Relaxed structures from a DFT study of perovskite CaTiO3; (001) film at -2% biaxial strain

They can include metastable forms, forms that only their symmetry keeps from distorting, and reference structures, such as a clean host or a free molecule. Many lattices were held, and may come from another functional. Learned potentials proposed many of the starting structures, and made any amorphous part.

A crystal, started in the perovskite structure (CaTiO3), loosely relaxed in PBEsol while clamped as a (001) film:
{"group": "Pna2_1", "cell": {"a": 5.272, "b": 5.272, "c": 7.748}, "sites": [["Ca", "4a", 0.0391, 0.0078, 0.5044], ["O", "4a", 0.0168, 0.4258, 0.9962], ["O", "4a", 0.1981, 0.7992, 0.7851], ["O", "4a", 0.207, 0.7958, 0.2072], ["Ti", "4a", 0.0028, 0.5032, 0.2587]]}

A crystal, started in the perovskite structure (CaTiO3), relaxed in PBEsol while clamped as a (001) film:
{"group": "Pm", "cell": {"a": 5.336, "b": 7.455, "c": 5.435, "beta": 92.4}, "sites": [["Ca", "1a", 0.0051, 0, 0.9551], ["Ca", "1a", 0.4914, 0, 0.4527], ["Ca", "1b", 0.5148, 0.5, 0.5417], ["Ca", "1b", 0.9937, 0.5, 0.0482], ["O", "1a", 0.5887, 0, 0.0224], ["O", "1a", 0.9241, 0, 0.506], ["O", "1b", 0.0923, 0.5, 0.4778], ["O", "1b", 0.4224, 0.5, 0.9649], ["O", "2c", 0.2175, 0.2105, 0.2006], ["O", "2c", 0.3001, 0.2034, 0.7013], ["O", "2c", 0.717, 0.2985, 0.2828], ["O", "2c", 0.8009, 0.2902, 0.7831], ["Ti", "2c", 0.492, 0.2489, 0.0025], ["Ti", "2c", 0.9968, 0.2525, 0.5081]]}

A crystal, started in the perovskite structure (CaTiO3), relaxed in r2SCAN+rVV10 while clamped as a (001) film:
{"group": "Pm", "cell": {"a": 5.346, "b": 7.465, "c": 5.431, "beta": 92.31}, "sites": [["Ca", "1a", 0.0054, 0, 0.957], ["Ca", "1a", 0.4926, 0, 0.455], ["Ca", "1b", 0.5141, 0.5, 0.5395], ["Ca", "1b", 0.9944, 0.5, 0.0454], ["O", "1a", 0.5868, 0, 0.0215], ["O", "1a", 0.9252, 0, 0.5046], ["O", "1b", 0.0899, 0.5, 0.4798], ["O", "1b", 0.4235, 0.5, 0.966], ["O", "2c", 0.2178, 0.2116, 0.202], ["O", "2c", 0.2985, 0.2041, 0.7027], ["O", "2c", 0.717, 0.2976, 0.2826], ["O", "2c", 0.7995, 0.2889, 0.7827], ["Ti", "2c", 0.4936, 0.2491, 0.002], ["Ti", "2c", 0.998, 0.2521, 0.5066]]}

A crystal, started in the perovskite structure (CaTiO3), relaxed in LDA while clamped as a (001) film:
{"group": "Pm", "cell": {"a": 5.27, "b": 7.383, "c": 5.376, "beta": 92.19}, "sites": [["Ca", "1a", 0.0085, 0, 0.9507], ["Ca", "1a", 0.4905, 0, 0.4498], ["Ca", "1b", 0.5168, 0.5, 0.5436], ["Ca", "1b", 0.9947, 0.5, 0.0477], ["O", "1a", 0.591, 0, 0.0249], ["O", "1a", 0.92, 0, 0.5073], ["O", "1b", 0.0934, 0.5, 0.4796], ["O", "1b", 0.4189, 0.5, 0.9644], ["O", "2c", 0.2146, 0.2097, 0.2023], ["O", "2c", 0.2988, 0.201, 0.7027], ["O", "2c", 0.7147, 0.3002, 0.2848], ["O", "2c", 0.7989, 0.2908, 0.7855], ["Ti", "2c", 0.4968, 0.2493, 0.0001], ["Ti", "2c", 0.9997, 0.2516, 0.5035]]}
